Relaxed surfaces of Ga2TeSe4 (I4/m)

Miller indices refer to the conventional cell with roughly a = 7.8 Å, c = 6.5 Å. A slab's termination, or an adsorbate's site, needn't be the most stable one. Unless it was free, the lattice is the bulk crystal's, which may come from another functional.

A (100) slab (8 Ga, 16 Se and 4 Te atoms), relaxed in r2SCAN:
28
Lattice="6.4356 0 0 0 7.6587 0 0 0 28.3465" pbc="T T F"
Se 0 1.24 7.03
Se 3.218 6.343 7.225
Ga 1.573 0.096 8.361
Ga 4.863 0.096 8.361
Te 3.218 3.914 8.609
Se 3.218 1.287 9.733
Se 0 6.404 9.728
Se 0 2.508 10.907
Se 3.218 5.065 10.909
Te 0 7.617 12.133
Ga 1.588 3.737 12.258
Ga 4.848 3.737 12.258
Se 3.218 2.515 13.525
Se 0 5.106 13.494
Se 0 1.315 14.822
Se 3.218 6.383 14.853
Ga 1.63 0.092 16.088
Ga 4.806 0.092 16.088
Te 3.218 3.871 16.213
Se 3.218 1.321 17.44
Se 0 6.423 17.437
Se 0 2.543 18.614
Se 3.218 5.084 18.619
Te 0 7.574 19.738
Ga 1.645 3.733 19.985
Ga 4.79 3.733 19.985
Se 0 5.145 21.121
Se 3.218 2.589 21.316

A (110) slab (12 Ga, 24 Se and 6 Te atoms), relaxed in r2SCAN:
42
Lattice="6.4356 0 0 0 10.831 0 0 0 30.5066" pbc="T T F"
Te 0 10.801 7.566
Se 3.218 2.671 7.973
Se 0 8.307 8.052
Se 3.218 6.3 9.62
Ga 1.703 2.77 9.776
Ga 4.733 2.77 9.776
Se 0 4.509 9.837
Se 0 0.904 9.939
Ga 1.693 8.069 9.917
Ga 4.743 8.069 9.917
Se 3.218 9.965 9.887
Se 3.218 2.737 11.686
Se 0 8.082 11.66
Te 3.218 0.034 12.553
Te 0 5.401 12.551
Se 0 2.701 13.43
Se 3.218 8.152 13.427
Se 3.218 4.534 15.239
Se 0 6.3 15.228
Se 3.218 0.882 15.268
Ga 1.615 2.708 15.253
Ga 4.821 2.708 15.253
Ga 1.616 8.123 15.253
Ga 4.82 8.123 15.253
Se 0 9.947 15.278
Se 0 2.714 17.077
Se 3.218 8.095 17.079
Te 0 0.015 17.955
Te 3.218 5.382 17.954
Se 3.218 2.678 18.821
Se 0 8.165 18.847
Se 0 4.511 20.567
Se 3.218 6.282 20.62
Ga 1.693 8.178 20.59
Ga 4.743 8.178 20.59
Se 0 0.907 20.67
Ga 1.703 2.646 20.731
Ga 4.733 2.646 20.731
Se 3.218 9.946 20.887
Se 3.218 2.745 22.534
Se 0 7.94 22.455
Te 0 5.446 22.941

A (121) slab (8 Ga, 16 Se and 4 Te atoms), relaxed in r2SCAN:
28
Lattice="6.2994 0 0 1.3683 9.9096 0 0 0 24.8424" pbc="T T F"
Se 3.989 6.476 7.395
Se 3.989 2.351 7.796
Se 6.904 9.013 7.751
Te 1.335 0.625 7.949
Ga 1.833 7.067 7.988
Ga 3.3 4.509 8.548
Se 0.845 4.927 8.478
Ga 4.739 2.121 10.031
Se 0.891 1.68 10.273
Se 4.012 4.277 10.915
Se 2.351 7.537 10.939
Te 6.28 5.811 10.965
Se 4.039 0.202 11.345
Ga 1.447 9.657 11.619
Ga 3.209 7.457 13.224
Se 5.548 7.003 13.498
Te 3.306 1.394 13.877
Se 5.575 2.928 13.927
Se 2.304 9.578 13.904
Se 2.396 5.525 14.569
Ga 4.847 5.084 14.812
Ga 6.287 2.696 16.294
Se 2.442 2.278 16.364
Ga 1.454 0.138 16.855
Te 1.952 6.58 16.893
Se 5.598 4.854 17.047
Se 4.051 8.101 17.091
Se 5.598 0.729 17.447

A (101) slab (6 Ga, 12 Se and 3 Te atoms), relaxed in r2SCAN:
21
Lattice="6.2994 0 0 -1.6437 6.0812 0 0 0 27.3695" pbc="T T F"
Se 2.265 1.44 6.907
Se 3.694 4.929 7.939
Ga 3.924 0.755 8.363
Te 1.528 3.307 8.53
Se 5.403 2.054 9.712
Ga 4.685 5.92 9.975
Se 0.748 5.779 10.34
Se 4.028 4.893 12.083
Ga 0.121 4.729 12.475
Se 0.944 2.465 12.849
Te 4.931 1.048 13.685
Se 0.975 5.712 14.52
Ga 1.798 3.447 14.895
Se 4.19 3.283 15.287
Se 1.171 2.398 17.029
Ga 3.533 2.256 17.395
Se 4.459 0.041 17.657
Te 0.391 4.869 18.839
Ga -0.361 1.34 19.006
Se 4.524 3.247 19.43
Se 1.298 0.655 20.462
